Relaxed surfaces of SrCa2N2 (Ibca)

Miller indices refer to the conventional cell with roughly a = 11.7 Å, b = 11.7 Å, c = 11.7 Å. A slab's termination, or an adsorbate's site, needn't be the most stable one. Unless it was free, the lattice is the bulk crystal's, which may come from another functional.

A (110) slab (32 Ca, 32 N and 16 Sr atoms), relaxed in r2SCAN with the first 36 atoms held:
80
Lattice="10.1224 0 0 -3.509 9.4947 0 0 0 31.6653" pbc="T T F"
N 8.484 1.598 11.994
N 1.669 6.345 11.994
Ca 7.565 3.953 12.106
Sr 4.128 5.657 12.13
Ca 5.364 8.701 12.136
N -2.359 8.694 12.48
Sr 4.031 2.762 13.733
Ca 0.766 4.853 13.682
N 4.675 0.269 13.812
Ca 7.213 6.906 14.049
N 1.475 2.498 14.07
N 4.782 7.245 14.07
Ca 2.351 7.584 14.092
N -1.725 4.727 14.328
Sr 9.042 2.234 14.408
Ca 2.185 0.143 14.459
N 1.801 5.796 15.66
Ca 5.508 1.043 16.035
Ca 4.2 5.789 16.005
Sr 5.436 8.834 16.01
N 4.589 3.398 16.147
N -2.227 8.145 16.147
Ca 2.061 3.444 16.258
Ca 6.967 3.863 16.288
Sr -0.729 6.077 16.283
N 7.805 1.614 16.633
Ca 2.369 0.014 17.834
Sr 1.953 7.172 17.885
N 4.515 7.431 17.965
N 4.824 0.165 18.223
Ca -0.831 2.75 18.201
N 8.13 4.913 18.223
Ca 6.97 7.075 18.245
N 1.624 2.394 18.481
Ca 7.278 0.316 18.611
Sr 4.185 2.654 18.56
Sr 2.455 4.373 7.352
Sr 5.674 1.509 7.486
Ca -1.227 5.666 7.856
Ca 1.346 0.843 8.021
Ca 5.701 7.837 7.982
Ca 0.283 8.259 8.012
N 4.495 3.412 8.127
N -2.102 7.987 8.117
N 1.038 6.15 8.416
Ca 5.783 4.656 9.522
Sr 8.798 2.291 9.585
N 4.914 0.106 9.664
N 1.239 2.463 9.682
Ca 2.648 7.423 9.793
N 8.273 4.731 9.893
Ca 3.692 2.316 9.98
N 5.094 7.055 10.108
Ca 0.662 4.849 10.301
Sr -2.464 7.197 10.44
N 5.283 3.398 11.557
Ca 6.109 1.165 11.776
Sr 0.203 8.441 11.816
Ca 0.863 1.528 11.901
N -1.664 8.23 19.857
N 8.42 1.632 20.1
Ca -0.816 6.012 20.14
Ca 4.153 6.487 20.154
Sr 6.978 3.666 20.305
Sr 0.67 1 20.36
N 1.638 6.451 20.396
Ca 0.739 8.816 20.352
Ca 2.03 4.125 20.7
N 4.396 3.986 21.052
Ca 7.828 0.491 22.044
N 7.777 5.328 22.032
N 5.47 0.252 22.101
N 4.865 7.505 22.155
Sr -2.741 7.748 22.181
N 0.801 2.706 22.332
Ca 4.318 2.088 22.483
N -0.153 1.97 22.618
Ca 5.469 5.325 22.737
Sr 2.38 7.426 22.763
Ca -0.961 4.131 23.265

A (001) slab (32 Ca, 32 N and 16 Sr atoms), relaxed in r2SCAN with the first 48 atoms held:
80
Lattice="11.6438 0 0 0 11.8485 0 0 0 29.7025" pbc="T T F"
N 0.362 0 11.959
N 6.183 0 11.959
N 2.911 2.962 11.959
N 8.733 2.962 11.959
N 5.46 5.924 11.959
N 11.282 5.924 11.959
N 2.911 8.886 11.959
N 8.733 8.886 11.959
Ca 10.251 1.386 13.07
Ca 1.392 4.538 13.07
Ca 7.214 7.31 13.07
Ca 4.429 10.463 13.07
Ca 7.105 1.859 13.485
Ca 4.539 4.065 13.485
Ca 10.361 7.783 13.485
Ca 1.283 9.989 13.485
Sr 1.788 1.337 13.636
Sr 9.856 4.587 13.636
Sr 4.034 7.262 13.636
Sr 7.609 10.511 13.636
N 0 2.962 14.476
N 5.822 8.886 14.476
N 8.733 0.694 14.851
N 2.911 5.231 14.851
N 8.733 6.618 14.851
N 2.911 11.155 14.851
N 5.822 2.962 15.226
N 0 8.886 15.226
Sr 4.034 1.337 16.067
Sr 7.609 4.587 16.067
Sr 1.788 7.262 16.067
Sr 9.856 10.511 16.067
Ca 10.361 1.859 16.217
Ca 1.283 4.065 16.217
Ca 7.105 7.783 16.217
Ca 4.539 9.989 16.217
Ca 7.214 1.386 16.633
Ca 4.429 4.538 16.633
Ca 10.251 7.31 16.633
Ca 1.392 10.463 16.633
N 5.46 0 17.744
N 11.282 0 17.744
N 2.911 2.962 17.744
N 8.733 2.962 17.744
N 0.362 5.924 17.744
N 6.183 5.924 17.744
N 2.911 8.886 17.744
N 8.733 8.886 17.744
Ca 4.348 1.754 7.972
Ca 7.295 4.171 7.972
N 3.04 0.751 9.337
N 8.604 5.173 9.337
N 5.822 2.962 9.382
Sr 9.515 7.491 9.974
N 0 8.886 9.954
Sr 2.129 10.282 9.974
Sr 7.594 1.205 10.327
Sr 4.05 4.719 10.327
Ca 1.385 1.673 10.492
Ca 10.258 4.251 10.492
Ca 4.472 1.381 11.034
Ca 7.171 4.543 11.034
Ca 1.227 7.4 11.025
Ca 10.416 10.373 11.025
Ca 1.227 1.476 18.677
Ca 10.416 4.448 18.677
Ca 4.472 7.305 18.668
Ca 7.171 10.468 18.668
Ca 1.385 7.597 19.211
Ca 10.258 10.176 19.211
Sr 7.594 7.129 19.375
Sr 4.05 10.643 19.375
Sr 9.515 1.566 19.729
N 0 2.962 19.748
Sr 2.129 4.358 19.729
N 5.822 8.886 20.32
N 3.04 6.675 20.365
N 8.604 11.098 20.365
Ca 4.348 7.678 21.73
Ca 7.295 10.095 21.73

A (110) slab (32 Ca, 32 N and 16 Sr atoms), relaxed in r2SCAN with the first 37 atoms held:
80
Lattice="10.1224 0 0 -3.509 9.4947 0 0 0 30.808" pbc="T T F"
N 4.515 7.431 11.983
N 4.824 0.165 12.241
Ca -0.831 2.75 12.219
N 8.13 4.913 12.241
Ca 6.97 7.075 12.263
N 1.624 2.394 12.499
Ca 7.278 0.316 12.629
Sr 4.185 2.654 12.578
N -1.666 8.211 13.831
Sr 6.867 3.749 14.181
Ca -0.828 5.963 14.175
Ca 4.077 6.382 14.205
N 8.366 1.681 14.317
N 1.55 6.428 14.317
Ca 0.63 8.783 14.429
Sr 0.703 0.992 14.453
Ca 1.938 4.036 14.459
N 4.337 4.029 14.803
Ca 7.463 0.188 16.005
N 7.863 5.099 16.135
Sr 7.219 7.592 16.056
Ca 3.787 2.241 16.371
N 1.356 2.58 16.393
Ca -1.074 2.92 16.415
N 4.663 7.328 16.393
N 4.972 0.062 16.651
Sr 2.108 7.064 16.731
Ca 5.372 4.973 16.782
N 8.498 1.132 17.983
Ca 0.775 1.125 18.328
Sr 2.01 4.169 18.333
Ca -1.427 5.873 18.358
N 4.47 3.48 18.469
N -2.346 8.228 18.469
Sr 5.968 1.412 18.606
Ca 5.249 8.274 18.581
Ca 0.032 8.693 18.611
Sr 4.009 2.664 7.741
Ca 0.667 4.637 7.786
Ca 6.95 6.536 8.055
Ca 2.427 7.771 8.079
N 4.535 0.242 8.209
Sr 8.912 2.205 8.317
N 1.395 2.43 8.263
N 4.775 7.23 8.332
Ca 2.236 0.109 8.42
N -1.661 4.656 8.504
N 1.744 5.815 9.495
Ca 4.108 5.754 9.96
N -2.215 8.123 10.029
Sr 5.477 8.832 10.036
Ca 5.501 1.06 10.116
N 4.556 3.37 10.11
Ca 2.032 3.4 10.305
Ca 6.978 3.861 10.348
Sr -0.711 6.131 10.281
N 7.85 1.639 10.605
Ca 2.386 0.014 11.797
Sr 1.965 7.19 11.865
N 0.847 6.464 18.902
Sr 8.696 2.57 20.083
Ca 5.536 4.907 20.166
N 1.108 2.837 20.292
Ca 3.513 2.411 20.601
N 8.008 4.981 20.559
Ca 2.363 7.631 20.559
N 4.702 0.297 20.67
N 4.809 7.233 20.918
Sr -2.673 7.488 20.854
Ca 0.351 5.19 20.959
N 5.104 3.615 22.075
Ca 5.934 1.451 22.334
N 8.243 1.816 22.4
N 1.464 6.576 22.402
Ca 0.617 1.859 22.464
Ca 7.393 4.072 22.621
Ca 5.297 9.009 22.573
N -2.494 9.159 22.639
Sr 3.688 5.627 22.842
Sr -0.059 8.542 22.776

A (101) slab (32 Ca, 32 N and 16 Sr atoms), relaxed in r2SCAN with the first 35 atoms held:
80
Lattice="10.1224 0 0 3.1879 9.6073 0 0 0 30.4158" pbc="T T F"
Sr 8.971 8.125 11.988
N 2.164 0.706 12.059
N 8.819 5.51 12.059
Sr 6.289 6.189 12.129
Ca 11.218 5.804 12.238
N 5.293 3.821 12.313
Ca 3.865 8.387 12.252
Sr 0.926 2.318 13.713
Ca 7.907 0.11 13.828
N 5.38 0.23 13.845
Ca 3.862 5.081 14.046
N 8.493 2.477 14.11
N 5.026 7.281 14.11
Ca 6.19 9.481 14.175
N 11.607 4.724 14.376
Ca 9.079 4.844 14.393
Sr 5.938 2.636 14.508
N 1.571 1.134 15.908
Ca 6.187 6.175 15.969
Ca 8.956 8.757 15.983
Sr 3.763 8.373 16.092
N 4.7 4.248 16.162
Sr 11.203 6.437 16.233
N 11.356 9.052 16.162
Ca 9.203 1.629 16.341
Ca 2.404 3.444 16.356
N 8.642 6.238 16.417
Sr 5.84 2.566 17.817
Ca 2.756 0.28 17.932
N 5.261 7.451 17.948
Ca 9.387 4.483 18.15
N 5.187 0.091 18.214
N 1.719 4.894 18.214
Ca 4.174 5.306 18.279
N 8.3 2.338 18.48
Sr 7.215 3.72 7.813
Ca 9.737 1.06 7.863
Ca 2.302 3.957 7.943
Sr 4.378 1.609 7.968
N 4.685 4.096 8.179
N 7.913 6.064 8.227
Ca 5.64 6.359 8.248
Ca 9.1 8.096 8.161
N 11.294 9.054 8.169
N 1.928 1.594 8.4
Sr 12.428 7.343 9.534
N 8.65 2.641 9.607
Ca 9.342 5.064 9.769
N 5.076 0.096 9.881
Ca 5.861 9.275 9.939
N 1.685 4.864 10.008
Ca 7.502 0.549 10.057
N 4.752 7.134 10.286
Ca 4.098 4.662 10.392
Sr 0.949 2.435 10.487
Ca 4.438 1.517 11.828
N 11.503 8.316 11.841
Ca 7.754 3.34 11.856
Ca 10.78 9.503 18.507
Sr 7.696 7.258 18.782
N 4.899 3.572 19.984
Sr 2.362 3.321 20.117
Ca 4.353 8.105 20.053
Ca 11.129 6.36 20.174
N 2.222 0.705 20.264
Sr 9.789 1.281 20.35
Ca 4.642 1.021 20.356
Ca 7.385 3.6 20.475
N 8.884 5.505 20.476
N 11.965 8.6 20.725
Ca 4.492 4.877 21.93
N 2.092 5.113 21.923
N 8.52 2.411 22.087
N 5.124 7.197 22.115
N 8.197 9.307 22.188
Ca 7.268 0.362 22.27
Ca 9.946 4.229 22.338
Sr 7.709 6.953 22.296
Ca 5.888 9.512 22.424
Sr 2.709 7.341 22.801

A (011) slab (32 Ca, 32 N and 16 Sr atoms), relaxed in r2SCAN with the first 36 atoms held:
80
Lattice="10.1224 0 0 -3.4254 9.5252 0 0 0 30.6398" pbc="T T F"
Ca 9.152 2.25 12.002
Ca 6.139 4.503 12.017
N -1.552 4.65 12.324
Sr 3.06 7.151 12.259
N 1.796 9.412 12.324
Sr 3.958 2.149 12.388
Ca 0.879 4.797 12.63
Ca -2.134 7.049 12.646
N 5.589 6.746 12.808
Sr 1.277 1.288 14.128
N 5.457 3.28 14.125
Ca 6.383 0.927 14.22
Ca 0.633 8.24 14.187
N 8.838 1.345 14.393
N 2.064 6.108 14.393
Ca 4.554 5.483 14.6
Ca 5.849 8.419 14.567
Sr 7.916 3.736 14.659
N -1.746 8.344 14.662
N 4.896 0.116 15.978
Ca 4.37 2.477 16.141
Ca 1.231 4.549 16.156
Sr -2.303 6.551 16.398
N 1.915 2.212 16.463
N 5.264 6.975 16.463
Sr 2.708 7.398 16.528
Ca -0.54 1.947 16.785
Ca -0.826 9.4 16.769
N -1.066 4.308 16.947
Sr 6.036 0.688 18.267
N 2.15 5.605 18.264
Ca 5.973 8.466 18.326
Ca 4.678 5.53 18.359
N 5.115 3.079 18.532
N -1.659 7.841 18.532
Ca 7.57 3.497 18.706
Sr -0.679 2.885 7.938
Sr 4.02 1.57 7.954
Ca 7.504 7.183 7.995
Ca 4.366 9.25 7.997
N 7.966 4.94 8.107
N 1.766 2.369 8.393
N 5.071 7.06 8.442
Ca 5.757 4.725 8.56
Ca 2.657 6.848 8.567
N 2.147 9.168 8.712
N 8.741 1.031 9.774
Ca 1.087 0.915 10.022
Ca 2.494 3.799 10.048
Sr -0.858 5.508 10.064
N 4.908 3.126 10.164
N -1.831 7.957 10.23
Ca 6.354 1.162 10.368
Ca 0.624 8.378 10.441
N 1.613 6.056 10.507
Sr 5.757 8.075 10.616
N 1.399 2.56 11.895
N 8.48 1.169 18.744
Ca -0.22 5.742 18.749
Sr 2.564 3.153 18.803
Ca 2.564 6.941 20.242
N 4.963 7.222 20.151
Ca -0.458 9.193 20.283
Sr -0.084 2.394 20.474
N 1.965 9.332 20.629
N -1.366 4.592 20.731
Sr 7.448 6.772 20.683
Ca 4.826 2.224 20.863
Ca 4.418 9.492 20.892
N 2.38 1.911 21.209
N -0.996 8.002 22.243
N 9.031 1.313 22.361
Ca -0.119 5.785 22.391
N 2.207 6.065 22.436
Ca 7.536 3.235 22.499
N 5.234 3.812 22.491
Sr 4.747 6.187 22.573
Ca 2.857 3.721 22.675
Ca 1.094 0.442 22.754
Sr 1.384 8.557 22.915

A (121) slab (48 Ca, 48 N and 24 Sr atoms), relaxed in r2SCAN with the first 48 atoms held:
120
Lattice="10.1224 0 0 0.0836 16.4152 0 0 0 29.7355" pbc="T T F"
N 2.269 7.88 12.273
Sr 9.642 12.648 12.271
N 2.034 4.042 12.428
N 2.076 12.25 12.428
Sr 9.545 15.956 12.353
Sr 4.729 8.543 12.504
N 1.799 0.204 12.584
Sr 4.631 11.851 12.586
Sr 8.211 6.161 13.28
Ca 2.785 14.477 13.285
Ca 8.165 10.001 13.387
Sr 3.297 2.057 13.513
Ca 3.195 5.896 13.541
N 5.65 6.345 13.48
N 5.276 14.042 13.778
Ca 8.226 2.164 13.898
N 5.827 1.984 14.192
N 5.869 10.191 14.192
Ca 1.182 8.203 14.419
Ca 0.87 3.969 14.628
Ca 6.46 16.063 14.64
N 9.085 11.975 14.675
N 8.85 8.137 14.83
Ca 1.49 11.959 14.794
N 8.891 16.345 14.83
Ca 6.087 4.315 14.866
Ca 1.116 0.211 15.021
N 8.614 4.298 14.986
Ca 6.707 12.305 15.032
Ca 6.395 8.071 15.241
N 1.708 6.083 15.469
N 1.75 14.29 15.469
Ca 9.473 14.11 15.762
N 2.301 2.232 15.882
Ca 4.382 10.378 16.119
Sr 4.28 14.217 16.147
N 1.927 9.929 16.18
Ca 9.534 6.273 16.273
Ca 4.792 1.797 16.376
Sr 9.488 10.113 16.38
Sr 2.946 4.423 17.074
N 5.778 16.07 17.076
N 5.501 4.024 17.232
Sr 2.848 7.731 17.157
N 5.543 12.232 17.232
Sr 8.154 0.318 17.307
Sr 8.057 3.626 17.39
N 5.308 8.393 17.388
Sr 1.672 0.249 7.521
Sr 1.828 3.798 7.573
Sr 0.717 10.155 8.009
Sr 4.83 14.394 8.417
Ca 9.794 6.368 8.597
Ca 4.849 1.929 8.693
N 2.287 14.732 8.891
Ca 10.193 14.104 8.966
N 2.502 1.969 9.118
N 1.793 5.479 9.131
Ca 4.868 10.266 9.16
N 0.257 8.32 9.289
N 2.626 10.326 9.371
Ca 7.777 0.062 9.623
Ca 2.653 7.819 9.621
Ca 7.563 12.128 9.944
N 5.613 3.658 10.008
Ca 7.97 3.738 10.008
N 5.501 16.346 9.954
Ca 2.774 12.528 10.134
N 5.265 12.625 10.13
N 5.672 8.383 10.177
Ca 8.139 8.554 10.204
Ca 3.289 4.139 10.398
N 8.484 14.351 10.522
Ca 3.03 16.338 10.479
N 8.408 5.941 10.578
Ca 6.048 6.083 10.695
Ca 0.846 2.263 11.198
N 8.853 10.623 11.188
N 8.544 1.691 11.308
Ca 1.17 9.852 11.273
Sr 0.747 6.047 11.39
Ca 6.124 14.495 11.455
Sr 6.005 1.874 11.675
Sr 1.597 14.414 17.996
Ca 1.413 1.817 18.223
Sr 6.893 10.147 18.293
N 9.182 14.542 18.283
N 8.888 5.819 18.359
Ca 6.451 6.363 18.413
Ca 6.84 13.954 18.431
Ca 1.612 10.286 18.865
N 9.274 1.782 19.045
N 9.378 10.269 19.069
Ca 4.644 16.35 19.233
Ca 9.607 7.796 19.416
Ca 4.386 12.309 19.359
N 2.156 3.739 19.537
N 1.963 8.018 19.49
Ca 5.062 3.85 19.595
Ca 9.641 12.532 19.59
N 2.056 12.617 19.633
Ca 9.853 4.164 19.746
N 2.174 16.312 19.736
Ca 4.727 8.335 19.901
Ca 9.925 16.171 20.018
N 7.275 11.972 20.097
N 7.516 4.316 20.19
N 4.786 6.105 20.222
Ca 2.589 5.977 20.435
N 7.245 8.193 20.366
N 6.282 11.268 20.54
Ca 7.498 2.176 20.622
N 5.088 14.395 20.728
N 5.16 1.607 20.791
Ca 2.72 14.349 21.041
Sr 2.681 1.991 21.164
Ca 8.285 9.921 21.164
Sr 6.729 6.137 21.609
Sr 6.481 13.098 22.171
Sr 5.614 16.348 22.337
